Relaxed structures from a DFT study of an O vacancy near the interface of Al2O3 on GaN(0001)

They can include metastable forms and reference structures, such as a clean host or a free molecule. Learned potentials proposed many of the starting structures, and made any amorphous part.

A periodic cell (Al104Ga150H8N150O157), relaxed in HSE06:
569
Lattice="11.037 11.47 0 -11.92 11.47 0 -0.3313 -0.3754 23.6772" pbc="T T T"
N -3.619 5.5 0.041
N 0.79 10.089 0.043
N -4.06 16.974 0.044
N 0.355 21.563 0.039
N 2.525 4.011 0.064
N -0.525 4.785 0.119
N -3.178 13.933 0.123
N 8.295 13.929 0.116
N 2.082 15.476 0.078
N -0.966 16.261 0.13
N 0.336 1.691 0.194
N 4.746 6.271 0.179
N -4.519 8.559 0.155
N 6.96 8.56 0.152
N -7.574 9.369 0.189
N 3.898 9.365 0.183
N -5.38 11.647 0.242
N 6.094 11.644 0.234
N -0.108 13.16 0.202
N 4.306 17.74 0.172
N 1.679 7.065 0.256
N -1.439 7.834 0.296
N -2.326 10.895 0.289
N 9.156 10.896 0.275
N 1.243 18.535 0.258
N -1.875 19.309 0.29
Ga -8.932 10.633 0.745
Ga 2.541 10.629 0.743
Ga -6.759 12.959 0.676
Ga 4.712 12.955 0.671
Ga -9.761 13.673 0.697
Ga 1.714 13.666 0.706
Ga -4.565 15.215 0.679
Ga 6.908 15.212 0.674
Ga -7.612 15.941 0.748
Ga -1.005 3.011 0.77
Ga 1.224 5.243 0.796
Ga -1.903 6.003 0.801
Ga -4.923 6.754 0.773
Ga 3.475 7.577 0.823
Ga 0.337 8.358 0.837
Ga -5.811 9.832 0.833
Ga 5.662 9.83 0.824
Ga -0.516 11.339 0.805
Ga 7.855 12.202 0.85
Ga -1.444 14.484 0.78
Ga 3.867 15.942 0.751
Ga 0.784 16.715 0.805
Ga -2.344 17.48 0.804
Ga -5.365 18.226 0.774
Ga 3.039 19.047 0.823
Ga -0.099 19.831 0.834
Ga -0.954 22.811 0.798
Ga -2.797 9.088 0.889
Ga 8.684 9.091 0.88
Ga -3.62 12.206 0.861
N 2.114 2.204 2.669
N -0.978 2.973 2.72
N 4.307 4.491 2.711
N 1.227 5.263 2.739
N -4.948 6.789 2.734
N 6.532 6.789 2.732
N -8.936 10.624 2.709
N 2.538 10.623 2.708
N -0.527 11.375 2.747
N -6.733 12.914 2.667
N 4.74 12.914 2.663
N 1.669 13.673 2.677
N -1.417 14.444 2.73
N -4.523 15.201 2.679
N 6.951 15.201 2.674
N 3.864 15.962 2.714
N 0.787 16.734 2.747
N -0.966 22.845 2.738
N -1.868 6.016 2.751
N 3.435 7.565 2.757
N 0.351 8.331 2.77
N -2.757 9.093 2.812
N 8.723 9.093 2.803
N -5.83 9.856 2.768
N 5.645 9.856 2.76
N -3.631 12.164 2.787
N 7.845 12.162 2.775
N -2.307 17.487 2.754
N 2.996 19.035 2.759
N -0.087 19.801 2.769
Ga -8.487 12.408 3.341
Ga 2.988 12.405 3.345
Ga -6.279 14.687 3.333
Ga 5.196 14.686 3.333
Ga 0.354 1.699 3.355
Ga 2.549 3.977 3.357
Ga -0.538 4.751 3.384
Ga -3.639 5.5 3.362
Ga 4.763 6.274 3.355
Ga 1.671 7.043 3.393
Ga -1.422 7.803 3.393
Ga -4.522 8.569 3.412
Ga 6.956 8.57 3.402
Ga -7.608 9.358 3.376
Ga 3.866 9.359 3.372
Ga 0.794 10.112 3.406
Ga -2.299 10.884 3.409
Ga 9.179 10.885 3.395
Ga -5.411 11.656 3.373
Ga 6.064 11.656 3.365
Ga -0.088 13.166 3.367
Ga -3.193 13.956 3.379
Ga 8.283 13.956 3.367
Ga 2.107 15.446 3.364
Ga -0.978 16.221 3.392
Ga -4.079 16.97 3.363
Ga 4.322 17.743 3.361
Ga 1.232 18.514 3.396
Ga -1.862 19.275 3.389
Ga 0.355 21.583 3.4
N 0.349 1.689 5.312
N 2.543 3.978 5.315
N -0.537 4.746 5.336
N -3.629 5.513 5.315
N 4.762 6.286 5.307
N 1.665 7.037 5.338
N -1.416 7.803 5.342
N 6.968 8.584 5.344
N -7.608 9.351 5.328
N 3.865 9.355 5.322
N 0.783 10.1 5.347
N 9.185 10.877 5.341
N -5.4 11.647 5.323
N 6.076 11.649 5.314
N -8.492 12.401 5.301
N 2.981 12.4 5.305
N -0.094 13.155 5.326
N -3.179 13.935 5.336
N 8.297 13.938 5.322
N -6.274 14.689 5.294
N 5.201 14.69 5.294
N 2.098 15.447 5.324
N -0.976 16.213 5.346
N -4.069 16.982 5.315
N 4.319 17.755 5.315
N 1.224 18.507 5.344
N -1.856 19.273 5.34
N 0.345 21.57 5.343
N -4.51 8.583 5.355
N -2.292 10.876 5.358
Ga 4.318 4.495 5.922
Ga 6.532 6.792 5.948
Ga 3.434 7.563 5.945
Ga -6.731 12.913 5.95
Ga 4.743 12.913 5.948
Ga 3.873 15.964 5.929
Ga -0.086 -0.089 5.985
Ga 2.106 2.195 5.967
Ga -0.97 2.96 5.97
Ga 1.225 5.254 5.98
Ga -1.867 6.021 5.97
Ga -4.947 6.791 5.957
Ga 0.345 8.315 5.99
Ga -2.73 9.084 5.987
Ga 8.746 9.088 5.971
Ga -5.841 9.866 5.968
Ga 5.634 9.866 5.954
Ga -8.932 10.623 5.973
Ga 2.54 10.622 5.981
Ga -0.526 11.376 6.007
Ga -3.631 12.145 5.973
Ga 7.848 12.148 5.955
Ga 1.662 13.664 5.98
Ga -1.409 14.426 5.986
Ga -4.513 15.204 5.957
Ga 6.964 15.204 5.952
Ga 0.784 16.725 5.991
Ga -2.308 17.489 5.968
Ga 2.993 19.031 5.955
Ga -0.096 19.786 5.987
N 2.1 2.188 7.927
N -0.961 2.946 7.929
N -4.066 3.735 7.902
N 4.32 4.505 7.865
N 1.219 5.247 7.945
N -1.869 6.017 7.921
N -4.936 6.808 7.902
N 6.546 6.809 7.891
N -8.05 7.564 7.905
N 3.433 7.568 7.889
N 0.35 8.3 7.938
N -2.708 9.079 7.937
N -5.843 9.876 7.917
N 5.634 9.876 7.899
N -8.943 10.617 7.921
N 2.525 10.618 7.93
N -11.993 11.365 7.939
N -3.628 12.131 7.928
N 7.855 12.136 7.906
N -6.741 12.914 7.897
N 4.73 12.913 7.894
N 1.654 13.66 7.941
N -1.399 14.411 7.948
N -4.505 15.204 7.909
N 3.87 15.974 7.874
N -2.31 17.483 7.919
N -0.093 19.775 7.94
N -3.153 20.555 7.921
N -0.511 11.358 7.965
N 0.776 16.722 7.963
Ga -2.74 2.448 8.534
Ga 2.576 3.97 8.524
Ga -6.708 6.291 8.493
Ga 4.772 6.296 8.482
Ga -4.496 8.61 8.527
Ga 6.979 8.613 8.511
Ga -7.612 9.354 8.542
Ga 3.865 9.358 8.532
Ga 6.074 11.667 8.543
Ga -3.181 13.915 8.545
Ga -6.285 14.696 8.507
Ga 5.192 14.696 8.504
Ga 2.128 15.438 8.546
Ga 0.346 1.662 8.609
Ga -0.571 4.741 8.57
Ga -3.631 5.523 8.562
Ga 1.682 7.045 8.565
Ga -1.396 7.78 8.609
Ga -10.687 10.076 8.608
Ga 0.789 10.054 8.648
Ga -2.283 10.869 8.588
Ga 9.196 10.875 8.57
Ga -5.41 11.668 8.572
Ga -8.492 12.39 8.573
Ga 2.978 12.388 8.587
Ga -0.091 13.124 8.639
Ga -1.015 16.209 8.583
Ga -4.076 16.995 8.559
Ga 1.236 18.518 8.575
Ga -1.853 19.252 8.583
N -6.692 6.309 10.418
N 4.795 6.316 10.404
N 6.992 8.668 10.443
N -6.29 14.714 10.438
N 5.188 14.715 10.432
N -2.734 2.453 10.47
N 2.615 3.955 10.481
N -0.597 4.735 10.544
N -3.661 5.525 10.527
N 1.727 6.994 10.521
N -4.485 8.663 10.462
N -7.622 9.362 10.482
N 3.857 9.374 10.469
N -2.264 10.876 10.537
N 9.222 10.883 10.516
N -5.443 11.721 10.529
N 6.056 11.717 10.485
N -8.516 12.377 10.527
N 2.955 12.381 10.544
N -3.179 13.919 10.482
N 2.156 15.435 10.508
N -4.105 17.001 10.524
N -1.849 19.219 10.538
N 0.339 1.628 10.599
N -1.391 7.744 10.562
N -10.675 10.011 10.573
N 0.798 9.967 10.616
N -0.098 13.086 10.639
N -1.045 16.205 10.559
N 1.257 18.49 10.559
Ga -4.087 3.709 11.047
Ga 1.237 5.196 10.977
Ga 5.631 9.928 11.049
Ga -4.527 15.185 11.044
Ga 0.782 16.678 11.006
Ga -0.999 2.925 11.131
Ga 4.379 4.557 11.06
Ga -4.961 6.864 11.075
Ga 6.515 6.876 11.073
Ga -7.987 7.575 11.084
Ga 3.495 7.583 11.061
Ga -2.687 9.093 11.096
Ga 8.777 9.11 11.086
Ga -5.849 9.917 11.076
Ga -1.444 14.386 11.149
Ga 3.933 16.015 11.07
Ga 2.12 2.195 11.153
Ga -8.937 10.598 11.204
Ga 2.529 10.591 11.212
Ga -3.639 12.137 11.18
Ga 7.844 12.14 11.163
Ga -6.796 12.996 11.186
Ga 4.711 12.973 11.152
Ga 1.68 13.67 11.208
Ga -0.101 19.701 11.25
Ga -1.934 6.017 11.267
Ga -0.506 11.233 11.3
Ga -11.985 11.269 11.284
Ga -2.385 17.488 11.272
Ga 0.377 8.135 11.43
H -3.596 12.106 12.721
H 7.889 12.102 12.703
O 1.14 4.943 12.808
O -4.893 7.381 12.843
O 6.591 7.423 12.832
O 0.653 16.505 12.84
O -7.596 7.49 12.888
O 3.913 7.553 12.862
O -2.408 8.97 12.945
O -6.169 9.986 12.89
O 5.326 10.057 12.861
O 4.381 13.341 12.942
O -4.616 14.833 12.868
O 6.876 14.825 12.869
O 4.309 16.214 12.925
O -7.127 16.282 12.905
O -2.83 20.452 12.919
O 1.844 2.365 12.989
O -7.224 13.486 12.966
O 1.397 13.934 13.048
O -1.062 2.992 13.077
O -2.418 6.159 13.138
O -0.293 10.698 13.131
O -8.92 10.823 13.085
O 2.529 10.823 13.103
O -1.531 14.477 13.091
O -2.886 17.624 13.136
O -0.682 22.199 13.089
O -0.209 19.331 13.162
Al -3.346 7.669 13.681
Al 5.155 14.741 13.741
Al -6.309 14.819 13.75
Al -3.769 19.168 13.658
Al 0.574 3.513 13.75
Al 0.873 6.385 13.797
Al -6.194 8.373 13.809
Al 5.303 8.451 13.792
Al 0.064 15.067 13.789
Al -2.738 2.919 13.876
Al 4.067 6.119 13.881
Al 4.158 10.978 13.929
Al -3.209 14.391 13.896
Al 3.583 17.523 13.915
Al 0.396 17.855 13.94
Al -7.335 10.876 13.972
Al -1.339 20.699 14.065
Al -1.055 9.327 14.177
Al 1.115 11.066 14.327
Al -10.344 11.153 14.297
Al -8.954 13.83 14.39
Al 2.373 13.844 14.545
O 2.452 6.201 14.689
O -0.239 5.318 14.823
O 6.983 8.656 14.844
O -3.267 12.824 14.766
O 8.225 12.826 14.758
O -0.729 16.713 14.832
O 1.985 17.666 14.765
Al -2.085 5.763 14.907
O -4.538 8.631 14.859
Al -2.581 17.232 14.915
O -7.233 9.407 14.993
O 4.283 9.49 14.959
O -6.372 11.95 14.994
O 5.108 11.977 15.031
O 3.667 15.021 15.003
O -7.762 15.068 14.988
O -6.399 6.842 15.058
O 5.076 6.913 15.063
O -1.856 7.687 15.097
O -2.271 19.118 15.103
O 0.449 0.793 15.198
O -2.503 4.061 15.15
O 0.618 9.491 15.18
O 9.465 10.291 15.22
O -8.828 12.193 15.182
O -0.012 12.183 15.24
O 2.621 12.188 15.215
O -5.246 14.464 15.216
O 6.215 14.472 15.224
O -2.953 15.519 15.18
O 0.273 21.108 15.226
O 1.454 3.12 15.277
O -2.121 10.309 15.269
Al -1.785 12.017 15.398
Al 9.735 12.022 15.375
O 0.887 14.582 15.358
Al -4.902 12.666 15.595
Al 6.599 12.672 15.597
O -3.927 5.984 15.671
O -4.401 17.44 15.661
Al 7.986 9.667 15.928
Al -3.593 9.663 15.969
Al -5.003 7.323 16.126
Al 6.509 7.363 16.115
Al -4.009 4.258 16.261
Al -4.465 15.719 16.288
Al 2.501 6.55 16.417
Al -7.418 12.326 16.492
Al 4.078 12.328 16.511
Al 1.974 17.963 16.514
Al 0.69 2.066 16.608
Al -0.072 5.223 16.618
Al 4.112 9.214 16.644
O -4.265 11.121 16.581
O 7.266 11.111 16.552
Al -0.61 16.544 16.637
Al -7.424 9.164 16.683
Al 0.185 13.441 16.66
Al -7.602 15.441 16.713
Al 3.905 15.426 16.726
O -1.115 1.596 16.787
O 0.786 6.752 16.803
O 2.669 8.251 16.78
Al 0.92 8.835 16.84
O -1.596 12.962 16.848
O -1.699 5.866 16.94
O -8.908 8.223 16.853
O 0.302 17.968 16.906
Al 0.532 20.59 16.884
Al -1.93 7.632 17.044
O -2.196 17.313 16.956
Al -2.298 19.097 17.02
O -3.566 8.296 17.099
O 7.983 8.307 17.074
O -5.786 12.941 17.202
O 5.729 12.934 17.216
O -8.116 13.847 17.285
O 3.376 13.836 17.296
O 3.19 5.24 17.371
O -6.176 8.048 17.354
O 5.355 8.1 17.351
O -0.783 8.915 17.432
O -6.019 15.999 17.359
O 5.481 16.004 17.361
O 2.788 16.683 17.412
O -1.149 20.387 17.436
O 0.187 3.709 17.461
O -7.497 10.769 17.461
O 4.006 10.781 17.48
O -0.436 15.043 17.521
O -2.961 3.859 17.745
O -3.423 15.316 17.773
Al -1.972 2.464 18.013
Al -2.37 13.959 18.042
Al 6.699 11.827 18.071
Al -4.798 11.877 18.094
O -10.421 12.917 18.136
O 1.077 12.864 18.129
O 1.502 9.779 18.428
O -9.928 9.88 18.468
Al -2.413 5.369 18.697
O 8.06 12.646 18.735
Al -2.866 16.854 18.7
O -3.43 12.676 18.76
O -1.823 7.198 19
Al -8.603 13.811 18.983
Al 2.839 13.784 18.979
O -2.226 18.701 18.996
Al -6.416 7.688 19.075
Al 5.065 7.698 19.055
Al -1.199 9.355 19.108
Al -1.639 20.803 19.113
Al 1.101 11.406 19.163
Al -10.384 11.48 19.199
Al -6.034 16.121 19.185
Al 5.445 16.113 19.192
Al 0.337 3.499 19.33
O -5.579 10.822 19.265
O 5.918 10.799 19.263
O -0.634 11.055 19.299
O -1.07 22.524 19.296
O -0.921 2.246 19.441
O 2.169 3.701 19.38
O -0.77 4.97 19.437
Al 2.917 5.355 19.366
O -6.833 6.019 19.422
O 4.636 6.025 19.385
O 1.636 6.652 19.433
O -7.741 8.829 19.419
O 3.733 8.821 19.431
O -2.796 10.142 19.382
O 8.693 10.134 19.373
Al -7.395 10.666 19.363
Al 4.102 10.654 19.373
Al -0.138 14.96 19.394
O 1.687 15.153 19.36
O -1.222 16.446 19.449
Al 2.486 16.794 19.378
O -1.368 13.692 19.51
O 1.232 18.124 19.464
Al 1.918 8.452 19.645
O -8.53 12.087 19.597
O 2.943 12.055 19.595
Al 1.494 19.932 19.645
O -3.946 5.195 19.704
Al -2.063 11.996 19.69
Al 9.432 12.004 19.678
O -7.091 14.746 19.676
O 4.358 14.751 19.673
O -4.395 16.688 19.705
Al -0.234 6.677 19.83
Al -0.642 18.15 19.812
O -4.995 8.123 19.944
O 6.485 8.107 19.945
Al -4.372 9.712 19.878
Al 7.124 9.688 19.871
O 0.075 8.504 20.087
O -0.331 19.987 20.07
O -10.344 11.204 21.135
O 1.139 11.162 21.121
O 0.535 3.633 21.29
O 3.041 5.169 21.3
O -7.512 10.63 21.323
O 3.972 10.62 21.329
O 6.287 13.572 21.346
O 0.09 15.114 21.314
O 2.605 16.607 21.305
O -2.601 12.113 21.421
O 8.886 12.122 21.405
O -5.182 13.578 21.358
O 2.022 8.636 21.466
O -9.446 8.664 21.466
O 2.951 13.75 21.538
O -8.51 13.766 21.547
O 5.359 16.249 21.537
O -6.122 16.26 21.538
O -2.52 3.859 21.584
O -0.721 6.316 21.56
O -4.243 9.769 21.646
O 7.251 9.761 21.638
Al -6.676 14.426 21.561
Al 4.792 14.42 21.553
O -2.96 15.342 21.591
O -1.141 17.801 21.555
Al -3.882 5.133 21.651
O -3.472 6.926 21.727
O -6.658 7.649 21.743
O 4.825 7.646 21.747
Al -8.76 11.938 21.68
Al 2.708 11.918 21.671
Al -4.324 16.61 21.654
O -3.902 18.4 21.728
O -1.884 20.744 21.743
Al 2.235 3.66 21.84
O -1.46 9.268 21.762
Al 0.466 9.587 21.774
Al 0.037 21.077 21.769
Al -0.873 4.514 21.911
Al -4.855 8.079 21.894
Al 6.626 8.076 21.893
Al -3.573 13.618 21.916
Al 7.896 13.615 21.911
Al 1.791 15.116 21.864
Al -1.317 16.004 21.925
Al 4.473 5.905 21.999
Al -7.823 9.012 22.012
Al 3.648 8.999 22.003
Al 4.034 17.37 21.988
Al -2.718 10.486 22.147
Al 8.771 10.49 22.132
Al -2.294 19.007 22.143
Al -1.866 7.531 22.15
H -0.017 1.296 22.852
H 1.348 6.72 22.916
H -5.671 11.239 22.901
H 5.797 11.237 22.893
H -0.465 12.765 22.86
H 0.908 18.185 22.917
N 2.644 11.983 23.649
N -8.827 11.988 23.653
N -6.659 14.341 23.656
N 4.812 14.337 23.65
